Relaxed structures: AlP0.875Sb0.125/AlP0.75Sb0.25 on AlP(001)

Each layer is strained to the substrate's lattice, and an alloy is one quasirandom cell.

Bulk AlP0.875Sb0.125, strained in its (001) plane (AlP0.875Sb0.125), relaxed in r2SCAN+rVV10:
{"group": "C2", "cell": {"a": 10.926, "b": 10.926, "c": 11.256, "beta": 90.0}, "sites": [["Al", "2a", 0, 0.0013, 0], ["Al", "2a", 0, 0.4798, 0], ["Al", "2b", 0, 0.0025, 0.5], ["Al", "2b", 0, 0.5001, 0.5], ["Al", "4c", 0.0011, 0.2481, 0.7472], ["Al", "4c", 0.0091, 0.7588, 0.7387], ["Al", "4c", 0.2409, 0.9932, 0.7363], ["Al", "4c", 0.2418, 0.2586, 0.0116], ["Al", "4c", 0.2486, 0.2489, 0.5023], ["Al", "4c", 0.2494, 0.0004, 0.2505], ["P", "4c", 0.122, 0.1256, 0.6214], ["P", "4c", 0.122, 0.1247, 0.1285], ["P", "4c", 0.1243, 0.372, 0.3784], ["P", "4c", 0.1246, 0.8789, 0.8713], ["P", "4c", 0.1254, 0.878, 0.3784], ["P", "4c", 0.1267, 0.3707, 0.871], ["P", "4c", 0.1283, 0.6245, 0.6214], ["Sb", "4c", 0.127, 0.6258, 0.1275]]}

Bulk AlP0.75Sb0.25, strained in its (001) plane (16 Al, 12 P and 4 Sb atoms), relaxed in r2SCAN+rVV10:
32
Lattice="7.7259 0 0 0 7.7259 0 0 0 11.577" pbc="T T T"
Al 0.151 3.847 0.607
Al 3.699 3.864 0.635
Al 0.032 0.023 0.733
Al 3.832 0.003 0.759
P 1.914 0.025 2.136
P 5.817 0.042 2.127
P 1.907 3.83 2.136
Sb 5.805 3.843 2.132
Al 1.823 5.793 3.426
Al 1.922 1.922 3.553
Al 5.958 5.946 3.604
Al 5.796 1.805 3.727
P 0.066 1.911 5.023
P 3.791 1.905 5.017
P 0.097 5.814 5.021
Sb 3.824 5.804 5.031
Al 0.162 0.001 6.416
Al 0.136 3.859 6.393
Al 3.718 3.71 6.525
Al 3.697 0.138 6.55
P 1.891 0.018 8.002
Sb 5.824 0.015 7.987
P 1.893 3.841 7.995
Sb 5.823 3.845 7.993
Al 1.905 1.911 9.397
Al 1.926 5.813 9.374
Al 5.807 1.929 9.694
Al 5.786 5.794 9.666
P 0.082 1.902 10.892
P 3.776 1.904 10.893
P 0.077 5.825 10.892
P 3.774 5.825 10.894

A superlattice of the two layers (48 Al, 39 P and 9 Sb atoms), relaxed in r2SCAN:
96
Lattice="7.7259 0 0 0 7.7259 0 0 0 34.2492" pbc="T T T"
Al 0.13 3.862 0.533
Al 0.042 0.008 0.722
Al 3.709 3.701 0.66
Al 3.84 0.116 0.85
P 5.829 0.024 2.136
P 1.889 3.841 2.123
Sb 5.816 3.852 2.103
P 1.908 0.019 2.186
Al 1.911 1.939 3.546
Al 1.931 5.787 3.521
Al 5.794 5.926 3.626
Al 5.814 1.812 3.651
P 0.026 1.917 4.953
P 3.841 1.918 4.953
P 0.023 5.808 4.953
P 3.839 5.811 4.954
Al 0.019 0.019 6.317
Al 3.845 0.002 6.344
Al 0.001 3.843 6.299
Al 3.867 3.863 6.324
P 1.913 0.028 7.687
P 5.815 0.027 7.689
P 1.915 3.835 7.69
P 5.817 3.834 7.688
Al 1.811 5.812 8.984
Al 5.934 5.79 9.006
Al 1.925 1.91 9.105
Al 5.802 1.934 9.127
P 0.017 1.914 10.503
P 3.846 1.894 10.498
P 0.025 5.823 10.501
Sb 3.859 5.809 10.515
Al 0.128 3.867 11.833
Al 7.724 0.011 11.937
Al 3.707 3.707 11.964
Al 3.877 0.131 12.067
P 1.906 0.023 13.349
P 5.827 0.031 13.405
P 1.885 3.844 13.419
Sb 5.815 3.856 13.41
Al 1.928 5.84 14.75
Al 1.907 1.891 14.777
Al 5.813 1.804 14.938
Al 5.791 5.944 14.91
P 0.049 1.874 16.213
P 3.813 1.877 16.209
P 0.046 5.86 16.209
P 3.811 5.861 16.21
Al 0.112 3.851 17.473
Al 3.737 3.868 17.498
Al 0.028 0.024 17.657
Al 3.838 0.006 17.679
P 1.916 0.027 19.044
P 5.817 0.046 19.048
P 1.907 3.833 18.971
Sb 5.804 3.847 19.043
Al 1.828 5.779 20.308
Al 1.922 1.94 20.433
Al 5.96 5.949 20.513
Al 5.795 1.809 20.636
P 0.072 1.917 21.916
P 3.783 1.91 21.911
P 0.109 5.812 21.914
Sb 3.82 5.799 21.926
Al 0.164 0.003 23.307
Al 0.137 3.862 23.289
Al 3.692 0.137 23.441
Al 3.717 3.709 23.423
P 1.889 0.02 24.896
Sb 5.822 0.015 24.883
P 1.892 3.842 24.889
Sb 5.822 3.845 24.886
Al 1.907 1.915 26.289
Al 1.925 5.812 26.265
Al 5.809 1.934 26.588
Al 5.786 5.791 26.563
P 0.087 1.909 27.786
P 3.775 1.91 27.786
P 0.08 5.816 27.786
P 3.77 5.817 27.788
Al 0.162 3.845 29.095
Al 3.685 3.862 29.12
Al 0.029 0.022 29.189
Al 3.831 0.002 29.216
P 1.911 0.024 30.587
P 5.815 0.042 30.575
Sb 5.803 3.841 30.597
P 1.906 3.828 30.653
Al 1.816 5.824 31.916
Al 1.921 1.881 32.045
Al 5.957 5.95 32.052
Al 5.794 1.796 32.178
P 3.811 1.843 33.493
P 0.043 1.871 33.495
Sb 3.837 5.836 33.495
P 0.073 5.858 33.496
